Relaxed structures: Fm-3m Pd(100) on I4/m Hf5Te4(110)

8 cells of Pd(100) on 2 of Hf5Te4(110), with [001] along [001]; the film is strained by −3.2% and −3.3% in the plane and +4.6% along its normal. The learned potential PET-MAD placed the film on the substrate, for up to three pairs of terminations. DFT then relaxed up to 6 Å on each side of the interface, with the rest of the substrate held and the rest of the film rigid, and the same atoms of each slab alone.

The interface (20 Hf, 48 Pd and 16 Te atoms), relaxed in r2SCAN+rVV10:
84
Lattice="3.7734 0 0 0 15.0812 0 0 0 38.4" pbc="T T F"
Te 1.885 5.839 6.759
Te 3.772 13.38 6.759
Hf 1.883 0.43 7.177
Hf 3.769 7.97 7.177
Te 3.773 2.562 7.478
Te 1.886 10.103 7.478
Hf 0 5.094 8.861
Hf 1.887 12.634 8.861
Hf 1.883 7.534 9.37
Hf 3.769 15.075 9.37
Hf 1.887 2.426 9.729
Hf 0 9.966 9.729
Te 1.887 5.004 11.081
Te 0 12.544 11.081
Hf 0 7.104 11.748
Hf 1.887 14.645 11.748
Te 0 1.761 11.857
Te 1.887 9.302 11.857
Te 0 5.779 14.324
Te 1.887 13.32 14.324
Hf 0 0.436 14.433
Hf 1.887 7.977 14.433
Te 0 10.085 15.005
Te 1.887 2.56 15.059
Hf 0 12.64 16.401
Hf 1.887 5.131 16.517
Hf 1.887 15.059 16.839
Hf 0.001 7.565 16.875
Hf 0 2.513 17.235
Hf 1.887 10.018 17.165
Te 1.887 12.504 18.581
Te 0.001 5.051 18.788
Te 1.887 1.699 19.262
Te 0.001 9.533 19.314
Hf 1.888 7.288 19.454
Hf 0.001 14.443 19.535
Pd 1.889 9.925 21.345
Pd 0.002 11.925 21.296
Pd 0.002 4.288 21.433
Pd 1.889 13.807 21.437
Pd 0.002 7.935 21.46
Pd 1.889 6.077 21.629
Pd 0.002 0.621 21.693
Pd 1.889 2.463 21.688
Pd 0.003 9.974 23.444
Pd 1.889 11.83 23.443
Pd 0.003 13.673 23.543
Pd 0.003 6.186 23.616
Pd 1.889 8.097 23.555
Pd 1.889 0.512 23.671
Pd 0.003 2.467 23.702
Pd 1.889 4.303 23.657
Pd 0.003 0.495 25.649
Pd 1.889 6.232 25.638
Pd 0.003 8.116 25.62
Pd 1.889 9.977 25.571
Pd 0.003 11.821 25.579
Pd 1.889 13.677 25.625
Pd 1.889 2.412 25.686
Pd 0.003 4.337 25.68
Pd 1.889 0.535 27.681
Pd 0.002 2.421 27.681
Pd 1.889 4.306 27.681
Pd 0.002 6.191 27.681
Pd 1.889 8.076 27.681
Pd 0.002 9.961 27.681
Pd 1.889 11.846 27.681
Pd 0.002 13.731 27.681
Pd 3.771 0.529 29.711
Pd 1.884 2.414 29.711
Pd 3.771 4.3 29.711
Pd 1.884 6.185 29.711
Pd 3.771 8.07 29.711
Pd 1.884 9.955 29.711
Pd 3.771 11.84 29.711
Pd 1.884 13.725 29.711
Pd 1.883 0.529 31.732
Pd 3.77 2.415 31.732
Pd 1.883 4.3 31.732
Pd 3.77 6.185 31.732
Pd 1.883 8.07 31.732
Pd 3.77 9.955 31.732
Pd 1.883 11.84 31.732
Pd 3.77 13.726 31.732

The slab of I4/m Hf5Te4(110) alone (20 Hf and 16 Te atoms), relaxed in r2SCAN+rVV10:
36
Lattice="3.7734 0 0 0 15.0812 0 0 0 25.92" pbc="T T F"
Te 1.885 5.839 6.631
Te 3.772 13.38 6.631
Hf 1.883 0.43 7.05
Hf 3.769 7.97 7.05
Te 3.773 2.562 7.35
Te 1.886 10.103 7.35
Hf 0 5.094 8.734
Hf 1.887 12.634 8.734
Hf 1.883 7.534 9.242
Hf 3.769 15.075 9.242
Hf 1.887 2.426 9.601
Hf 0 9.966 9.601
Te 1.887 5.004 10.954
Te 0 12.544 10.954
Hf 0 7.104 11.62
Hf 1.887 14.645 11.62
Te 0 1.761 11.729
Te 1.887 9.302 11.729
Te 0 5.779 14.197
Te 1.887 13.32 14.197
Hf 0 0.436 14.305
Hf 1.887 7.977 14.305
Te 1.887 2.537 14.985
Te 0 10.078 14.985
Hf 1.887 5.088 16.334
Hf 0 12.629 16.334
Hf 0 7.538 16.686
Hf 1.887 15.079 16.686
Hf 0 2.493 17.173
Hf 1.887 10.033 17.173
Te 0 4.993 18.561
Te 1.887 12.533 18.561
Hf 1.887 7.103 18.871
Hf 0 14.644 18.87
Te 1.887 1.71 19.281
Te 0 9.25 19.282

The strained slab of Fm-3m Pd(100) alone (48 Pd atoms), relaxed in r2SCAN+rVV10:
48
Lattice="3.7734 0 0 0 15.0812 0 0 0 24" pbc="T T F"
Pd 0.003 0.548 6.896
Pd 1.889 2.433 6.895
Pd 0.002 4.318 6.896
Pd 1.889 6.204 6.895
Pd 0.002 8.089 6.894
Pd 1.889 9.974 6.895
Pd 0.003 11.859 6.896
Pd 1.889 13.744 6.896
Pd 1.889 0.548 8.921
Pd 0.002 2.433 8.922
Pd 1.889 4.318 8.921
Pd 0.002 6.204 8.92
Pd 1.889 8.089 8.92
Pd 0.002 9.974 8.921
Pd 1.889 11.859 8.921
Pd 0.002 13.744 8.921
Pd 0.002 0.548 10.966
Pd 1.889 2.433 10.966
Pd 0.003 4.319 10.966
Pd 1.889 6.204 10.966
Pd 0.002 8.088 10.965
Pd 1.889 9.973 10.966
Pd 0.002 11.858 10.966
Pd 1.889 13.744 10.966
Pd 1.889 0.547 13.009
Pd 0.002 2.433 13.009
Pd 1.889 4.318 13.009
Pd 0.002 6.203 13.009
Pd 1.889 8.088 13.009
Pd 0.002 9.973 13.009
Pd 1.889 11.858 13.009
Pd 0.002 13.743 13.009
Pd 3.771 0.541 15.039
Pd 1.884 2.426 15.039
Pd 3.771 4.312 15.039
Pd 1.884 6.197 15.039
Pd 3.771 8.082 15.039
Pd 1.884 9.967 15.039
Pd 3.771 11.852 15.039
Pd 1.884 13.737 15.039
Pd 1.883 0.541 17.06
Pd 3.77 2.427 17.06
Pd 1.883 4.312 17.06
Pd 3.77 6.197 17.06
Pd 1.883 8.082 17.06
Pd 3.77 9.967 17.06
Pd 1.883 11.852 17.06
Pd 3.77 13.738 17.06
